Relaxed structures: Im-3m Li(100) on P-6m2 ZrTe(10-10)

5 cells of Li(100) on 4 of ZrTe(10-10), with [012] along [1-210]; the film is strained by −0.3% and −2.5% in the plane and +2.7% along its normal. The learned potential PET-MAD placed the film on the substrate, for up to three pairs of terminations. DFT then relaxed up to 6 Å on each side of the interface, with the rest of the substrate held and the rest of the film rigid, and the same atoms of each slab alone.

The interface (Li35Te16Zr16), relaxed in r2SCAN+rVV10:
67
Lattice="7.5708 0 0 0 7.747 0 0 0 38.4" pbc="T T F"
Zr 1.881 0.001 7.617
Zr 5.666 0.001 7.617
Zr 1.881 3.875 7.617
Zr 5.666 3.875 7.617
Te 3.775 1.937 8.368
Te 7.561 1.937 8.368
Te 3.775 5.81 8.368
Te 7.561 5.81 8.368
Zr 3.783 3.872 10.578
Zr 7.568 3.872 10.578
Zr 3.783 7.746 10.578
Zr 7.568 7.746 10.578
Te 1.89 1.936 11.693
Te 5.675 1.936 11.693
Te 1.89 5.809 11.693
Te 5.675 5.809 11.693
Zr 5.685 -0.001 13.879
Zr 1.873 3.873 13.896
Zr 5.689 3.872 13.89
Zr 1.874 7.745 13.881
Te 3.777 1.921 14.93
Te 3.776 5.822 14.93
Te 7.569 1.922 14.995
Te 7.564 5.822 14.996
Zr 3.727 3.875 17.029
Zr 7.563 3.875 17.129
Zr 3.707 7.744 17.091
Zr 0.023 7.742 17.186
Te 5.625 1.973 18.259
Te 5.579 5.822 18.304
Te 1.938 1.963 18.401
Te 1.881 5.713 18.418
Li 4.844 3.857 20.045
Li 5.482 0.172 20.158
Li 0.028 2.216 20.201
Li 2.026 7.625 20.207
Li 7.331 5.622 20.269
Li 1.991 4.582 21.395
Li 3.291 1.808 21.72
Li 4.673 6.037 21.991
Li 0.017 0.127 22.268
Li 6.151 3.162 22.366
Li 2.448 7.049 23.572
Li 5.289 0.742 23.71
Li 1.026 2.447 23.681
Li 7.119 5.443 23.661
Li 3.844 3.926 23.764
Li 0.162 0.046 25.461
Li 3.191 1.596 25.461
Li 6.219 3.145 25.461
Li 1.677 4.694 25.461
Li 4.705 6.244 25.461
Li 5.46 0.825 27.19
Li 0.917 2.374 27.19
Li 3.946 3.924 27.19
Li 6.974 5.473 27.19
Li 2.432 7.023 27.19
Li 0.16 0.056 28.926
Li 3.188 1.605 28.926
Li 6.216 3.155 28.926
Li 1.674 4.704 28.926
Li 4.702 6.254 28.926
Li 5.456 0.833 30.819
Li 0.913 2.382 30.819
Li 3.942 3.931 30.819
Li 6.97 5.481 30.819
Li 2.428 7.03 30.819

The strained slab of Im-3m Li(100) alone (Li35), relaxed in r2SCAN+rVV10:
35
Lattice="7.5708 0 0 0 7.747 0 0 0 24" pbc="T T F"
Li 5.419 0.808 6.406
Li 0.877 2.357 6.406
Li 3.905 3.906 6.406
Li 6.933 5.456 6.406
Li 2.391 7.005 6.406
Li 0.12 0.031 8.426
Li 3.149 1.581 8.426
Li 6.177 3.13 8.426
Li 1.634 4.679 8.426
Li 4.663 6.229 8.426
Li 5.421 0.804 10.299
Li 0.878 2.353 10.299
Li 3.906 3.902 10.299
Li 6.935 5.452 10.299
Li 2.392 7.001 10.299
Li 0.122 0.027 12
Li 3.15 1.577 12
Li 6.178 3.126 12
Li 1.636 4.675 12
Li 4.664 6.225 12
Li 5.419 0.806 13.729
Li 0.877 2.355 13.729
Li 3.905 3.905 13.729
Li 6.933 5.454 13.729
Li 2.391 7.003 13.729
Li 0.119 0.037 15.465
Li 3.147 1.586 15.465
Li 6.176 3.136 15.465
Li 1.633 4.685 15.465
Li 4.662 6.235 15.465
Li 5.415 0.814 17.358
Li 0.873 2.363 17.358
Li 3.901 3.912 17.358
Li 6.929 5.462 17.358
Li 2.387 7.011 17.358
